Relaxed structures from a DFT study of gaseous Hf(OtBu)2; name: bis(tert-butoxo)hafnium

They can include metastable forms and fragments. An ion may have rearranged or come apart. Learned potentials proposed many of the starting structures.

The neutral form of Hf(OtBu)2 (8 C, 18 H, 1 Hf and 2 O atoms, singlet), relaxed in ωB97X-D3(BJ):
29
pbc="F F F"
Hf -0.327 1.152 -1.248
C 1.031 -2.486 -1.441
C -0.305 -2.033 -2.033
C -1.478 -2.62 -1.245
C -0.401 -2.403 -3.514
O -0.374 -0.618 -1.937
H 1.139 -3.58 -1.503
H 1.099 -2.189 -0.382
H 1.866 -2.02 -1.987
H -2.432 -2.25 -1.651
H -1.476 -3.72 -1.299
H -1.413 -2.323 -0.186
H -1.35 -2.038 -3.936
H -0.353 -3.495 -3.649
H 0.428 -1.943 -4.074
C -0.102 0.988 2.558
C 0.241 2.263 1.784
C 1.724 2.607 1.928
C -0.638 3.43 2.237
O -0.022 2.032 0.407
H 0.081 1.12 3.636
H 0.515 0.148 2.201
H -1.162 0.728 2.412
H 1.966 3.5 1.332
H 2.346 1.772 1.57
H 1.98 2.808 2.981
H -0.41 4.329 1.645
H -0.47 3.657 3.301
H -1.702 3.182 2.094

The cation of Hf(OtBu)2 (8 C, 18 H, 1 Hf and 2 O atoms, charge +1, doublet), relaxed in ωB97X-D3(BJ):
29
pbc="F F F"
Hf -2.284 -0.355 -0.235
C 0.899 -1.634 -2.122
C 0.259 -2.287 -0.902
C -0.064 -3.757 -1.143
C 1.092 -2.084 0.359
O -1.015 -1.61 -0.682
H 1.077 -0.562 -1.946
H 1.868 -2.109 -2.337
H 0.257 -1.749 -3.009
H -0.57 -4.194 -0.269
H -0.71 -3.874 -2.026
H 0.865 -4.319 -1.32
H 1.282 -1.013 0.534
H 0.58 -2.506 1.237
H 2.064 -2.589 0.254
C -0.107 1.783 2.227
C -0.625 2.23 0.865
C 0.488 2.295 -0.177
C -1.405 3.537 0.949
O -1.567 1.21 0.417
H 0.61 2.52 2.618
H 0.407 0.812 2.151
H -0.934 1.693 2.948
H 1.016 1.332 -0.245
H 0.082 2.554 -1.167
H 1.221 3.065 0.104
H -0.742 4.346 1.289
H -1.809 3.815 -0.036
H -2.236 3.449 1.665

The anion of Hf(OtBu)2 (8 C, 18 H, 1 Hf and 2 O atoms, charge -1, doublet), relaxed in ωB97X-D3(BJ):
29
pbc="F F F"
Hf -0.003 0.073 -0.009
C -2.542 -1.204 -3
C -1.226 -0.418 -3.11
C -0.204 -1.222 -3.93
C -1.483 0.94 -3.783
O -0.717 -0.204 -1.836
H -2.987 -1.399 -3.992
H -3.262 -0.635 -2.39
H -2.358 -2.166 -2.495
H 0.746 -0.667 -3.984
H -0.005 -2.184 -3.431
H -0.565 -1.418 -4.956
H -2.196 1.522 -3.178
H -0.541 1.509 -3.837
H -1.89 0.821 -4.803
C 0.852 1.825 3.643
C 1.224 0.432 3.108
C 2.754 0.285 3.057
C 0.626 -0.653 4.018
O 0.711 0.286 1.827
H 1.261 2.598 2.974
H -0.244 1.934 3.655
H 1.241 1.99 4.663
H 3.175 1.049 2.384
H 3.016 -0.704 2.65
H 3.21 0.396 4.056
H 0.875 -1.649 3.617
H 1.006 -0.577 5.052
H -0.472 -0.56 4.031
